Relaxed structures from a DFT study of the reaction OH* + aniline → NHPh* + H2O (surface group's replacement) on hydroxylated MgO(111), with 13.1 bridging OH per nm²

They can include metastable forms and reference structures, such as a clean host or a free molecule. Learned potentials proposed many of the starting structures, and made any amorphous part.

A slab (C6H31Mg36NO48), relaxed in r2SCAN+rVV10 with the first 36 atoms held:
122
Lattice="10.2758 0 0 -5.1379 8.8991 0 0 0 25" pbc="T T F"
H 0.854 1.482 6
H 5.992 1.482 6
H 3.423 2.966 6
H 8.561 2.966 6
H 0.854 4.449 6
H 5.992 4.449 6
H -1.714 5.932 6
H 3.423 5.932 6
H 0.854 7.415 6
H 5.992 7.415 6
H -1.715 8.898 6
H 3.424 8.898 6
O 0.855 1.48 6.954
O 5.993 1.48 6.954
O 3.424 2.963 6.954
O 8.562 2.963 6.954
O 0.855 4.446 6.954
O 5.993 4.446 6.954
O -1.714 5.929 6.954
O 3.424 5.929 6.954
O 0.855 7.412 6.954
O 5.993 7.412 6.954
O -1.714 8.896 6.954
O 3.424 8.896 6.954
Mg 2.567 1.48 8.017
Mg 7.705 1.48 8.017
Mg -0.002 2.963 8.017
Mg 5.136 2.963 8.017
Mg 2.567 4.446 8.017
Mg 7.705 4.446 8.017
Mg -0.002 5.93 8.017
Mg 5.136 5.93 8.017
Mg -2.57 7.413 8.017
Mg 2.567 7.413 8.017
Mg -0.002 8.896 8.017
Mg 5.136 8.896 8.017
O 4.279 1.481 9.236
O 9.419 1.481 9.234
O 1.711 2.963 9.237
O 6.849 2.965 9.235
O -0.858 4.446 9.237
O 4.28 4.446 9.236
O 1.71 5.928 9.234
O 6.85 5.929 9.236
O -0.859 7.412 9.236
O 4.281 7.412 9.233
O -3.426 8.896 9.235
O 1.71 8.897 9.232
Mg 0.856 1.48 10.449
Mg 5.992 1.482 10.445
Mg 8.562 2.965 10.448
Mg 0.855 4.446 10.449
Mg 3.424 5.928 10.445
Mg 0.854 7.412 10.443
Mg 5.994 7.412 10.447
Mg -1.715 8.896 10.45
Mg 3.425 8.897 10.44
Mg 3.424 2.963 10.451
Mg 5.993 4.446 10.451
Mg -1.715 5.929 10.451
O 2.568 7.414 11.645
O 2.567 1.48 11.666
O 7.706 1.482 11.651
O 0 2.964 11.664
O 5.138 2.962 11.665
O 2.569 4.447 11.664
O 7.707 4.446 11.666
O -0.001 5.93 11.662
O 5.136 5.926 11.658
O -2.573 7.413 11.665
O -0.003 8.896 11.655
O 5.137 8.898 11.654
Mg 4.283 1.479 12.883
Mg 9.417 1.476 12.871
Mg 1.712 2.963 12.885
Mg 6.85 2.96 12.881
Mg -0.857 4.446 12.885
Mg 4.28 4.449 12.886
Mg 1.713 5.933 12.873
Mg 6.846 5.934 12.887
Mg -0.855 7.413 12.879
Mg 4.282 7.415 12.862
Mg -3.43 8.891 12.888
Mg 1.713 8.895 12.856
O 0.851 1.48 13.944
O 5.997 1.476 13.941
O 3.425 2.963 13.945
O 8.563 2.958 13.944
O 0.858 4.449 13.944
O 5.995 4.444 13.943
O -1.712 5.93 13.945
O 3.426 5.935 13.939
O 0.859 7.416 13.932
O 5.989 7.413 13.946
O -1.711 8.897 13.943
O 3.419 8.892 13.925
H 8.532 0.021 14.878
H 0.837 1.448 14.897
H 6.057 1.375 14.888
H 8.561 2.914 14.896
H 3.449 2.965 14.898
H 5.989 4.44 14.896
H 0.864 4.469 14.898
H -1.721 5.956 14.897
H 3.374 6.075 14.881
H 5.832 7.387 14.889
H 0.944 7.483 14.88
H -1.701 8.865 14.895
N 5.142 7.341 17.097
H 9.662 1.016 17.25
H 2.88 5.952 17.182
C 2.744 7.028 17.225
C 3.864 7.866 17.221
C 6.408 0.042 17.303
C 8.804 0.353 17.266
H 5.408 0.457 17.323
C 7.52 0.878 17.303
H 7.389 1.954 17.323
H 0.612 6.895 17.262
C 1.465 7.564 17.268
H 5.249 6.374 17.358
H -4.384 7.924 17.431

A slab (C6H31Mg36NO48), relaxed in r2SCAN+rVV10 with the first 36 atoms held:
122
Lattice="10.2758 0 0 -5.1379 8.8991 0 0 0 25" pbc="T T F"
H 0.854 1.482 6
H 5.992 1.482 6
H 3.423 2.966 6
H 8.561 2.966 6
H 0.854 4.449 6
H 5.992 4.449 6
H -1.714 5.932 6
H 3.423 5.932 6
H 0.854 7.415 6
H 5.992 7.415 6
H -1.715 8.898 6
H 3.424 8.898 6
O 0.855 1.48 6.954
O 5.993 1.48 6.954
O 3.424 2.963 6.954
O 8.562 2.963 6.954
O 0.855 4.446 6.954
O 5.993 4.446 6.954
O -1.714 5.929 6.954
O 3.424 5.929 6.954
O 0.855 7.412 6.954
O 5.993 7.412 6.954
O -1.714 8.896 6.954
O 3.424 8.896 6.954
Mg 2.567 1.48 8.017
Mg 7.705 1.48 8.017
Mg -0.002 2.963 8.017
Mg 5.136 2.963 8.017
Mg 2.567 4.446 8.017
Mg 7.705 4.446 8.017
Mg -0.002 5.93 8.017
Mg 5.136 5.93 8.017
Mg -2.57 7.413 8.017
Mg 2.567 7.413 8.017
Mg -0.002 8.896 8.017
Mg 5.136 8.896 8.017
O 4.28 1.479 9.234
O 9.419 1.48 9.236
O 1.711 2.963 9.236
O 6.85 2.963 9.232
O -0.856 4.447 9.235
O 4.279 4.447 9.233
O 1.711 5.931 9.236
O 6.849 5.931 9.233
O -0.858 7.413 9.237
O 4.28 7.414 9.236
O -3.427 8.896 9.237
O 1.711 8.895 9.236
Mg 5.992 1.479 10.445
Mg 3.423 2.963 10.447
Mg 8.564 2.962 10.444
Mg 0.856 4.447 10.449
Mg 5.992 4.447 10.441
Mg -1.713 5.931 10.446
Mg 3.423 5.93 10.447
Mg 5.993 7.414 10.447
Mg 3.425 8.896 10.449
Mg 0.855 1.48 10.451
Mg 0.855 7.414 10.451
Mg -1.714 8.897 10.451
O 5.136 2.964 11.648
O 7.706 4.447 11.647
O 5.138 -0.001 11.664
O 2.567 1.48 11.662
O 7.708 1.478 11.657
O -0.002 2.963 11.663
O 2.565 4.448 11.659
O -0.002 5.931 11.665
O 5.135 5.931 11.656
O -2.569 7.413 11.663
O 2.569 7.412 11.665
O 5.138 8.896 11.666
Mg 6.849 0 12.882
Mg 4.282 1.486 12.883
Mg 9.417 1.482 12.886
Mg 1.717 2.963 12.884
Mg 6.85 2.963 12.856
Mg -0.86 4.445 12.873
Mg 4.283 4.441 12.872
Mg 1.713 5.929 12.883
Mg 6.849 5.925 12.868
Mg -0.858 7.411 12.886
Mg 4.281 7.411 12.88
Mg -3.426 8.895 12.884
O 0.857 1.479 13.946
O 5.997 1.482 13.938
O 3.427 2.965 13.938
O 8.559 2.965 13.939
O 0.854 4.446 13.942
O 5.999 4.44 13.925
O -1.716 5.925 13.944
O 3.429 5.926 13.943
O 0.858 7.412 13.943
O 5.995 7.407 13.943
O -1.714 8.896 13.942
O 3.426 8.893 13.945
H 3.439 0.002 14.895
H 8.551 0.015 14.898
H 0.848 1.5 14.899
H 6.027 1.638 14.879
H 3.453 3.013 14.893
H 8.443 3.036 14.884
H 0.826 4.433 14.895
H 6 4.46 14.879
H -1.78 5.852 14.893
H 3.445 5.888 14.896
H 5.993 7.368 14.896
H 0.858 7.452 14.896
N 3.68 3.183 17.096
H 5.677 1.443 17.221
C 5.992 2.481 17.239
C 5.026 3.494 17.215
C 5.45 4.828 17.235
H 4.713 5.624 17.203
H 8.074 1.999 17.271
C 7.342 2.799 17.268
C 7.761 4.126 17.281
H -1.46 4.37 17.293
C 6.802 5.134 17.269
H -3.167 6.174 17.271
H 3.409 2.251 17.363
H 3.03 3.889 17.401

A slab (C6H31Mg36NO48), relaxed in r2SCAN+rVV10 with the first 36 atoms held:
122
Lattice="10.2758 0 0 -5.1379 8.8991 0 0 0 25" pbc="T T F"
H 0.854 1.482 6
H 5.992 1.482 6
H 3.423 2.966 6
H 8.561 2.966 6
H 0.854 4.449 6
H 5.992 4.449 6
H -1.714 5.932 6
H 3.423 5.932 6
H 0.854 7.415 6
H 5.992 7.415 6
H -1.715 8.898 6
H 3.424 8.898 6
O 0.855 1.48 6.954
O 5.993 1.48 6.954
O 3.424 2.963 6.954
O 8.562 2.963 6.954
O 0.855 4.446 6.954
O 5.993 4.446 6.954
O -1.714 5.929 6.954
O 3.424 5.929 6.954
O 0.855 7.412 6.954
O 5.993 7.412 6.954
O -1.714 8.896 6.954
O 3.424 8.896 6.954
Mg 2.567 1.48 8.017
Mg 7.705 1.48 8.017
Mg -0.002 2.963 8.017
Mg 5.136 2.963 8.017
Mg 2.567 4.446 8.017
Mg 7.705 4.446 8.017
Mg -0.002 5.93 8.017
Mg 5.136 5.93 8.017
Mg -2.57 7.413 8.017
Mg 2.567 7.413 8.017
Mg -0.002 8.896 8.017
Mg 5.136 8.896 8.017
O 4.279 1.481 9.234
O 9.42 1.479 9.238
O 1.711 2.962 9.235
O 6.848 2.965 9.235
O -0.859 4.445 9.234
O 4.281 4.448 9.238
O 1.712 5.929 9.232
O 6.847 5.93 9.239
O -0.859 7.413 9.231
O 4.283 7.413 9.238
O -3.429 8.896 9.239
O 1.712 8.897 9.232
Mg 5.992 1.484 10.442
Mg 3.423 2.964 10.449
Mg 8.561 2.964 10.448
Mg 0.855 4.443 10.443
Mg -1.714 5.93 10.445
Mg 0.854 7.412 10.434
Mg -1.714 8.896 10.444
Mg 3.427 8.895 10.449
Mg 0.854 1.48 10.452
Mg 5.991 4.447 10.453
Mg 3.427 5.931 10.45
Mg 5.991 7.412 10.457
O -0.001 5.929 11.648
O 2.567 7.413 11.647
O -0.001 8.896 11.646
O 2.569 1.478 11.661
O 7.703 1.487 11.653
O -0.001 2.964 11.663
O 5.136 2.963 11.664
O 2.566 4.441 11.654
O 7.706 4.449 11.662
O 5.133 5.933 11.679
O -2.564 7.413 11.657
O 5.131 8.892 11.683
Mg 1.708 5.93 12.847
Mg 1.711 8.891 12.834
Mg 1.717 0 12.878
Mg 4.285 1.476 12.875
Mg 9.415 1.485 12.889
Mg 1.712 2.966 12.885
Mg 6.849 2.962 12.885
Mg -0.856 4.45 12.876
Mg 4.276 4.444 12.892
Mg -3.423 5.928 12.878
Mg -0.848 7.413 12.87
Mg 4.277 7.412 12.92
O 0.858 1.481 13.942
O 6.007 1.463 13.939
O -1.714 2.969 13.945
O 3.428 2.954 13.944
O 5.994 4.447 13.944
O 0.858 4.457 13.94
O -1.71 5.937 13.945
O 3.412 5.92 13.938
O 0.872 7.415 13.927
O -1.707 8.89 13.945
O 8.561 0.009 13.956
O -4.264 7.416 13.962
H 8.136 0.091 14.807
H 3.12 5.957 14.845
H 5.954 1.397 14.889
H 0.863 1.496 14.896
H -1.702 2.979 14.898
H 3.409 2.959 14.898
H 6.005 4.423 14.897
H 0.862 4.532 14.892
H -1.597 5.926 14.893
H -3.928 7.405 14.855
H 0.834 7.422 14.882
H -1.623 8.89 14.896
H 4.558 8.152 15.842
H 4.655 6.569 16.21
N 4.346 7.465 16.562
H 7.964 0.708 16.886
C 3.004 7.463 16.911
C 2.298 8.67 17.034
H 2.851 5.324 17.096
C 2.315 6.267 17.163
C 0.946 8.67 17.345
H 5.559 0.717 17.428
C 0.964 6.279 17.48
C 0.261 7.477 17.559
H 0.454 5.339 17.663
H -0.794 7.483 17.801

A slab (C6H31Mg36NO48), relaxed in r2SCAN+rVV10 with the first 36 atoms held:
122
Lattice="10.2758 0 0 -5.1379 8.8991 0 0 0 25" pbc="T T F"
H 0.854 1.482 6
H 5.992 1.482 6
H 3.423 2.966 6
H 8.561 2.966 6
H 0.854 4.449 6
H 5.992 4.449 6
H -1.714 5.932 6
H 3.423 5.932 6
H 0.854 7.415 6
H 5.992 7.415 6
H -1.714 8.898 6
H 3.424 8.898 6
O 0.855 1.48 6.954
O 5.993 1.48 6.954
O 3.424 2.963 6.954
O 8.562 2.963 6.954
O 0.855 4.446 6.954
O 5.993 4.446 6.954
O -1.714 5.929 6.954
O 3.424 5.929 6.954
O 0.855 7.412 6.954
O 5.993 7.412 6.954
O -1.714 8.896 6.954
O 3.424 8.896 6.954
Mg 2.567 1.48 8.016
Mg 7.705 1.48 8.016
Mg -0.002 2.963 8.016
Mg 5.136 2.963 8.016
Mg 2.567 4.446 8.016
Mg 7.705 4.446 8.016
Mg -0.002 5.93 8.016
Mg 5.136 5.93 8.016
Mg -2.57 7.413 8.016
Mg 2.567 7.413 8.016
Mg -0.002 8.896 8.016
Mg 5.136 8.896 8.016
O 4.28 1.479 9.231
O 9.417 1.48 9.235
O 1.709 2.962 9.23
O 6.85 2.964 9.234
O -0.859 4.447 9.236
O 4.282 4.45 9.235
O 1.71 5.932 9.234
O 6.848 5.93 9.238
O -0.858 7.413 9.235
O 4.281 7.412 9.239
O -3.428 8.895 9.235
O 1.711 8.896 9.235
Mg 0.853 1.48 10.445
Mg 5.992 1.478 10.443
Mg -1.712 2.964 10.446
Mg 3.422 2.962 10.438
Mg 0.854 4.446 10.444
Mg 5.994 4.449 10.446
Mg 3.423 5.934 10.448
Mg 0.854 7.414 10.449
Mg -1.713 8.894 10.445
Mg -1.715 5.931 10.453
Mg 5.993 7.412 10.455
Mg 3.425 8.895 10.453
O 2.566 1.479 11.65
O 5.134 2.959 11.646
O 2.565 4.442 11.641
O 7.704 1.482 11.659
O -0.003 2.964 11.659
O 7.703 4.449 11.663
O -0.003 5.928 11.662
O 5.144 5.933 11.681
O -2.568 7.412 11.664
O 2.569 7.416 11.664
O -0.002 8.895 11.66
O 5.134 8.898 11.666
Mg 6.846 0.003 12.882
Mg -0.855 1.484 12.886
Mg 4.275 1.484 12.868
Mg 1.714 2.964 12.868
Mg 6.856 2.967 12.85
Mg -0.852 4.448 12.887
Mg 4.273 4.447 12.852
Mg 1.704 5.932 12.866
Mg 6.85 5.918 12.907
Mg -0.862 7.415 12.89
Mg 4.277 7.415 12.911
Mg -3.425 8.898 12.862
O 3.418 0.005 13.944
O 8.557 0.006 13.949
O 0.862 1.476 13.943
O 5.988 1.505 13.943
O 3.428 2.973 13.934
O 8.557 2.966 13.936
O 0.863 4.446 13.943
O -1.713 5.928 13.948
O 3.405 5.923 13.923
O 0.852 7.421 13.941
O 5.977 4.432 13.972
O -4.275 7.413 13.96
H 5.79 3.908 14.751
H 3.327 5.682 14.842
H 8.54 0.045 14.901
H 3.437 0.074 14.896
H 5.937 1.422 14.892
H 0.913 1.548 14.893
H 3.393 2.932 14.888
H 8.547 2.991 14.889
H 0.935 4.409 14.894
H -1.726 5.903 14.902
H 0.861 7.358 14.892
H -4.116 7.638 14.873
H 5.736 5.697 15.706
H 4.564 6.664 16.319
N 5.162 5.876 16.532
H 6.145 3.447 16.811
C 4.44 4.752 16.909
C 5.077 3.504 16.996
C 3.073 4.817 17.217
H 2.566 5.777 17.172
C 4.36 2.364 17.328
H 4.874 1.41 17.384
C 2.996 2.432 17.599
C 2.365 3.672 17.554
H 1.308 3.75 17.783
H 2.44 1.541 17.862

A slab (C6H29Mg36NO47), relaxed in r2SCAN+rVV10 with the first 36 atoms held:
119
Lattice="10.2758 0 0 -5.1379 8.8991 0 0 0 25" pbc="T T F"
H 0.854 1.482 6
H 5.992 1.482 6
H 3.423 2.966 6
H 8.561 2.966 6
H 0.854 4.449 6
H 5.992 4.449 6
H -1.714 5.932 6
H 3.423 5.932 6
H 0.854 7.415 6
H 5.992 7.415 6
H -1.715 8.898 6
H 3.424 8.898 6
O 0.855 1.48 6.954
O 5.993 1.48 6.954
O 3.424 2.963 6.954
O 8.562 2.963 6.954
O 0.855 4.446 6.954
O 5.993 4.446 6.954
O -1.714 5.929 6.954
O 3.424 5.929 6.954
O 0.855 7.412 6.954
O 5.993 7.412 6.954
O -1.714 8.896 6.954
O 3.424 8.896 6.954
Mg 2.567 1.48 8.017
Mg 7.705 1.48 8.017
Mg -0.002 2.963 8.017
Mg 5.136 2.963 8.017
Mg 2.567 4.446 8.017
Mg 7.705 4.446 8.017
Mg -0.002 5.93 8.017
Mg 5.136 5.93 8.017
Mg -2.57 7.413 8.017
Mg 2.567 7.413 8.017
Mg -0.002 8.896 8.017
Mg 5.136 8.896 8.017
O 4.28 1.48 9.234
O 9.42 1.479 9.235
O 1.715 2.969 9.242
O 6.85 2.963 9.229
O -0.857 4.446 9.233
O 4.278 4.447 9.239
O 1.713 5.927 9.239
O 6.846 5.929 9.235
O -0.858 7.414 9.229
O 4.28 7.411 9.238
O -3.429 8.898 9.234
O 1.713 8.892 9.236
Mg 5.996 1.481 10.443
Mg 3.425 2.961 10.45
Mg 8.563 2.96 10.447
Mg 0.852 4.446 10.449
Mg 6 4.442 10.438
Mg -1.715 5.933 10.443
Mg 0.847 7.417 10.438
Mg -1.718 8.896 10.447
Mg 0.853 1.478 10.453
Mg 3.425 5.932 10.451
Mg 5.988 7.417 10.455
Mg 3.429 8.894 10.455
O 7.705 1.482 11.649
O 5.146 2.96 11.646
O -0.009 5.936 11.645
O -2.569 7.413 11.648
O 2.566 1.485 11.658
O 0.003 2.965 11.658
O 7.706 4.445 11.651
O 2.581 4.47 11.71
O 5.124 5.923 11.669
O 2.569 7.4 11.67
O -0.003 8.896 11.651
O 5.131 8.888 11.666
Mg 4.346 4.427 12.847
Mg 1.661 5.977 12.847
Mg 6.838 0.008 12.867
Mg 4.278 1.476 12.871
Mg 9.417 1.469 12.888
Mg 1.705 2.952 12.894
Mg 6.863 2.958 12.89
Mg -0.86 4.443 12.87
Mg -3.411 5.925 12.866
Mg -0.87 7.423 12.889
Mg 4.261 7.379 12.924
Mg -3.436 8.889 12.887
O 3.414 0.009 13.936
O 0.853 1.476 13.942
O 5.986 1.488 13.933
O -1.698 2.962 13.936
O 3.436 2.979 13.927
O 6.019 4.444 13.933
O 0.863 4.465 13.928
O -1.704 5.927 13.932
O 0.839 7.434 13.933
O 6.003 7.392 13.915
O 3.4 8.894 13.917
H 2.874 4.986 14.287
N 3.387 5.868 14.339
H 0.84 1.46 14.896
H 5.991 1.457 14.887
H 3.564 2.903 14.871
H 8.537 2.964 14.889
H 0.731 4.534 14.872
H 5.89 4.515 14.877
H -1.736 5.922 14.886
H 6.06 7.271 14.861
H 0.959 7.36 14.877
H -1.714 8.872 14.889
H 3.267 8.884 14.862
C 3.488 6.026 15.704
H 4.567 7.904 15.75
H 2.432 4.193 16.153
C 4.123 7.119 16.346
C 2.934 5.055 16.586
C 4.192 7.218 17.731
C 3.008 5.165 17.964
H 4.691 8.078 18.165
H 2.565 4.389 18.58
C 3.642 6.25 18.562
H 3.702 6.34 19.639

A slab (C6H29Mg36NO47), relaxed in r2SCAN+rVV10 with the first 36 atoms held:
119
Lattice="10.2758 0 0 -5.1379 8.8991 0 0 0 25" pbc="T T F"
H 0.854 1.482 6
H 5.992 1.482 6
H 3.423 2.966 6
H 8.561 2.966 6
H 0.854 4.449 6
H 5.992 4.449 6
H -1.714 5.932 6
H 3.423 5.932 6
H 0.854 7.415 6
H 5.992 7.415 6
H -1.715 8.898 6
H 3.424 8.898 6
O 0.855 1.48 6.954
O 5.993 1.48 6.954
O 3.424 2.963 6.954
O 8.562 2.963 6.954
O 0.855 4.446 6.954
O 5.993 4.446 6.954
O -1.714 5.929 6.954
O 3.424 5.929 6.954
O 0.855 7.412 6.954
O 5.993 7.412 6.954
O -1.714 8.896 6.954
O 3.424 8.896 6.954
Mg 2.567 1.48 8.017
Mg 7.705 1.48 8.017
Mg -0.002 2.963 8.017
Mg 5.136 2.963 8.017
Mg 2.567 4.446 8.017
Mg 7.705 4.446 8.017
Mg -0.002 5.93 8.017
Mg 5.136 5.93 8.017
Mg -2.57 7.413 8.017
Mg 2.567 7.413 8.017
Mg -0.002 8.896 8.017
Mg 5.136 8.896 8.017
O 4.281 1.48 9.231
O 9.42 1.48 9.232
O 1.715 2.97 9.24
O 6.85 2.963 9.228
O -0.858 4.448 9.232
O 4.279 4.447 9.239
O 1.713 5.928 9.242
O 6.845 5.93 9.236
O -0.859 7.412 9.234
O 4.277 7.41 9.237
O -3.426 8.897 9.23
O 1.713 8.891 9.238
Mg 0.856 1.478 10.445
Mg 5.998 1.475 10.444
Mg -1.712 2.964 10.444
Mg 3.423 2.957 10.441
Mg 6.005 4.443 10.432
Mg -1.714 5.93 10.448
Mg 5.989 7.418 10.449
Mg -1.718 8.895 10.447
Mg 0.853 4.452 10.456
Mg 3.417 5.934 10.452
Mg 0.851 7.412 10.455
Mg 3.427 8.895 10.454
O 7.705 1.481 11.648
O 0.003 2.968 11.65
O 5.146 2.955 11.64
O 7.704 4.448 11.65
O 5.141 8.89 11.645
O 2.566 1.482 11.654
O 2.589 4.465 11.705
O -0.006 5.931 11.658
O 5.119 5.927 11.67
O -2.579 7.412 11.657
O 2.568 7.4 11.686
O -0.003 8.896 11.654
Mg 4.347 4.412 12.802
Mg 6.846 0.008 12.895
Mg -0.852 1.483 12.857
Mg 4.277 1.471 12.865
Mg 1.7 2.959 12.881
Mg 6.864 2.96 12.885
Mg -0.865 4.45 12.884
Mg -3.421 5.937 12.877
Mg 1.68 5.96 12.916
Mg -0.876 7.422 12.881
Mg 4.261 7.387 12.899
Mg -3.446 8.888 12.893
O 3.404 0.017 13.936
O 8.58 0.007 13.893
O 0.85 1.481 13.936
O 5.979 1.496 13.933
O 3.426 2.987 13.927
O 8.567 2.957 13.93
O 0.839 4.439 13.935
O 5.998 4.451 13.91
O -1.719 5.935 13.938
O 0.811 7.448 13.94
O 5.969 7.398 13.944
H 3.233 4.852 14.396
N 3.297 5.871 14.382
H 8.762 0.025 14.83
H 0.835 1.475 14.89
H 6.014 1.464 14.886
H 3.458 2.779 14.859
H -1.703 2.96 14.884
H 0.865 4.481 14.888
H 5.956 4.561 14.858
H -1.74 5.928 14.892
H 0.868 7.317 14.883
H 5.903 7.344 14.896
H -1.706 8.83 14.886
C 3.532 6.139 15.718
H 2.49 8.023 15.837
H 4.487 4.243 16.119
C 3.107 7.318 16.377
C 4.195 5.196 16.55
C 3.395 7.561 17.714
C 4.469 5.441 17.886
H 3.041 8.482 18.167
H 4.983 4.683 18.468
C 4.095 6.641 18.485
H 4.316 6.837 19.526

A slab (C6H29Mg36NO47), relaxed in r2SCAN+rVV10 with the first 36 atoms held:
119
Lattice="10.2758 0 0 -5.1379 8.8991 0 0 0 25" pbc="T T F"
H 0.854 1.482 6
H 5.992 1.482 6
H 3.423 2.966 6
H 8.561 2.966 6
H 0.854 4.449 6
H 5.992 4.449 6
H -1.714 5.932 6
H 3.423 5.932 6
H 0.854 7.415 6
H 5.992 7.415 6
H -1.715 8.898 6
H 3.424 8.898 6
O 0.855 1.48 6.954
O 5.993 1.48 6.954
O 3.424 2.963 6.954
O 8.562 2.963 6.954
O 0.855 4.446 6.954
O 5.993 4.446 6.954
O -1.714 5.929 6.954
O 3.424 5.929 6.954
O 0.855 7.412 6.954
O 5.993 7.412 6.954
O -1.714 8.896 6.954
O 3.424 8.896 6.954
Mg 2.567 1.48 8.017
Mg 7.705 1.48 8.017
Mg -0.002 2.963 8.017
Mg 5.136 2.963 8.017
Mg 2.567 4.446 8.017
Mg 7.705 4.446 8.017
Mg -0.002 5.93 8.017
Mg 5.136 5.93 8.017
Mg -2.57 7.413 8.017
Mg 2.567 7.413 8.017
Mg -0.002 8.896 8.017
Mg 5.136 8.896 8.017
O 4.281 1.481 9.232
O 9.418 1.481 9.23
O 1.715 2.97 9.24
O 6.849 2.962 9.234
O -0.858 4.447 9.231
O 4.278 4.447 9.242
O 1.712 5.929 9.239
O 6.844 5.929 9.238
O -0.859 7.414 9.228
O 4.279 7.409 9.238
O -3.427 8.897 9.232
O 1.714 8.893 9.236
Mg 0.852 1.48 10.446
Mg 5.994 1.481 10.448
Mg 8.563 2.959 10.447
Mg 0.849 4.442 10.44
Mg -1.721 5.931 10.444
Mg 0.846 7.422 10.432
Mg -1.714 8.898 10.444
Mg 3.431 8.896 10.45
Mg 3.43 2.964 10.456
Mg 5.995 4.443 10.455
Mg 3.431 5.926 10.452
Mg 5.99 7.414 10.455
O 2.57 1.486 11.65
O -0.013 5.934 11.64
O -2.569 7.413 11.649
O 5.13 8.897 11.647
O 7.71 1.472 11.657
O 0.001 2.964 11.653
O 5.141 2.96 11.657
O 7.707 4.445 11.654
O 2.572 4.474 11.704
O 5.126 5.924 11.686
O 2.574 7.396 11.671
O 0.001 8.894 11.65
Mg 1.647 5.97 12.798
Mg 1.712 0.003 12.859
Mg 6.853 0.004 12.879
Mg 4.287 1.475 12.884
Mg 9.422 1.459 12.894
Mg 1.714 2.951 12.879
Mg 6.867 2.951 12.88
Mg -0.864 4.439 12.865
Mg 4.322 4.433 12.915
Mg -3.416 5.932 12.895
Mg -0.867 7.423 12.886
Mg 4.268 7.383 12.902
O 0.859 1.477 13.935
O 6 1.478 13.938
O 3.425 2.945 13.935
O -1.687 2.956 13.936
O 6.045 4.424 13.938
O 0.876 4.461 13.926
O -1.694 5.925 13.933
O -4.282 7.432 13.896
O 0.858 7.417 13.912
O -1.721 8.897 13.93
O 3.423 8.868 13.945
H 2.583 5.239 14.391
N 3.443 5.792 14.379
H -4.355 7.601 14.832
H 3.419 0.009 14.884
H 0.876 1.482 14.89
H 6.003 1.46 14.892
H 8.504 2.936 14.886
H 3.454 2.999 14.888
H 0.68 4.392 14.859
H 5.908 4.403 14.882
H -1.739 5.941 14.886
H 0.972 7.432 14.86
H 3.412 8.787 14.897
C 3.572 6.093 15.722
H 5.727 6.143 15.823
H 1.454 5.976 16.131
C 4.811 6.295 16.377
C 2.43 6.174 16.565
C 4.888 6.609 17.729
C 2.516 6.478 17.914
H 5.866 6.745 18.179
H 1.606 6.526 18.504
C 3.747 6.722 18.515
H 3.816 6.963 19.568

A slab (C6H29Mg36NO47), relaxed in r2SCAN+rVV10 with the first 36 atoms held:
119
Lattice="10.2758 0 0 -5.1379 8.8991 0 0 0 25" pbc="T T F"
H 0.854 1.482 6
H 5.992 1.482 6
H 3.423 2.966 6
H 8.561 2.966 6
H 0.854 4.449 6
H 5.992 4.449 6
H -1.714 5.932 6
H 3.423 5.932 6
H 0.854 7.415 6
H 5.992 7.415 6
H -1.714 8.898 6
H 3.424 8.898 6
O 0.855 1.48 6.954
O 5.993 1.48 6.954
O 3.424 2.963 6.954
O 8.562 2.963 6.954
O 0.855 4.446 6.954
O 5.993 4.446 6.954
O -1.714 5.929 6.954
O 3.424 5.929 6.954
O 0.855 7.412 6.954
O 5.993 7.412 6.954
O -1.714 8.896 6.954
O 3.424 8.896 6.954
Mg 2.567 1.48 8.016
Mg 7.705 1.48 8.016
Mg -0.002 2.963 8.016
Mg 5.136 2.963 8.016
Mg 2.567 4.446 8.016
Mg 7.705 4.446 8.016
Mg -0.002 5.93 8.016
Mg 5.136 5.93 8.016
Mg -2.57 7.413 8.016
Mg 2.567 7.413 8.016
Mg -0.002 8.896 8.016
Mg 5.136 8.896 8.016
O 4.28 1.479 9.228
O 9.417 1.481 9.229
O 1.713 2.967 9.235
O 6.848 2.964 9.233
O -0.859 4.449 9.234
O 4.281 4.449 9.239
O 1.713 5.93 9.237
O 6.842 5.93 9.242
O -0.858 7.411 9.234
O 4.281 7.411 9.239
O -3.427 8.896 9.233
O 1.713 8.893 9.235
Mg 8.562 0.005 10.438
Mg 0.852 1.483 10.442
Mg 5.99 1.478 10.442
Mg -1.713 2.966 10.446
Mg 3.423 2.955 10.438
Mg 5.994 4.445 10.449
Mg -4.282 7.415 10.449
Mg -1.713 8.893 10.446
Mg 0.854 4.452 10.455
Mg -1.712 5.93 10.452
Mg 3.421 5.93 10.45
Mg 0.854 7.408 10.455
O -0.003 0.007 11.645
O 2.568 1.48 11.65
O 7.706 1.481 11.65
O -0.003 2.963 11.648
O 5.135 2.954 11.646
O -0.003 8.897 11.648
O 2.578 4.455 11.669
O 7.702 4.45 11.658
O 0.008 5.93 11.665
O 5.109 5.93 11.709
O -2.574 7.409 11.657
O 2.579 7.405 11.669
Mg 4.264 4.38 12.846
Mg 4.264 7.478 12.847
Mg 6.845 0.013 12.865
Mg -0.861 1.496 12.888
Mg 4.277 1.465 12.888
Mg 1.707 2.948 12.866
Mg 6.853 2.963 12.869
Mg -0.848 4.451 12.888
Mg -3.415 5.931 12.894
Mg 1.748 5.93 12.921
Mg -0.848 7.409 12.887
Mg -3.423 8.898 12.869
O 8.55 0.021 13.933
O 0.852 1.471 13.932
O 5.99 1.491 13.932
O 3.412 2.939 13.932
O 8.555 2.977 13.935
O 0.868 4.428 13.917
O 5.972 4.445 13.928
O -1.71 5.93 13.942
O 0.869 7.433 13.915
O 5.973 7.417 13.927
O -1.72 8.883 13.934
N 3.498 5.93 14.339
H 4.518 5.922 14.287
H 3.431 0.023 14.887
H 0.873 1.492 14.886
H 6.012 1.464 14.885
H 8.572 2.936 14.888
H 3.417 3.087 14.876
H 0.944 4.32 14.862
H 5.977 4.297 14.872
H -1.688 5.93 14.896
H 0.946 7.54 14.861
H -4.304 7.564 14.871
H 3.415 8.774 14.877
H 1.145 5.934 15.75
C 3.311 5.948 15.703
H 5.426 5.954 16.154
C 2.046 5.952 16.346
C 4.429 5.964 16.586
C 1.926 5.976 17.73
C 4.295 5.989 17.963
H 0.931 5.978 18.164
C 3.038 5.997 18.561
H 5.188 6.002 18.579
H 2.932 6.017 19.638
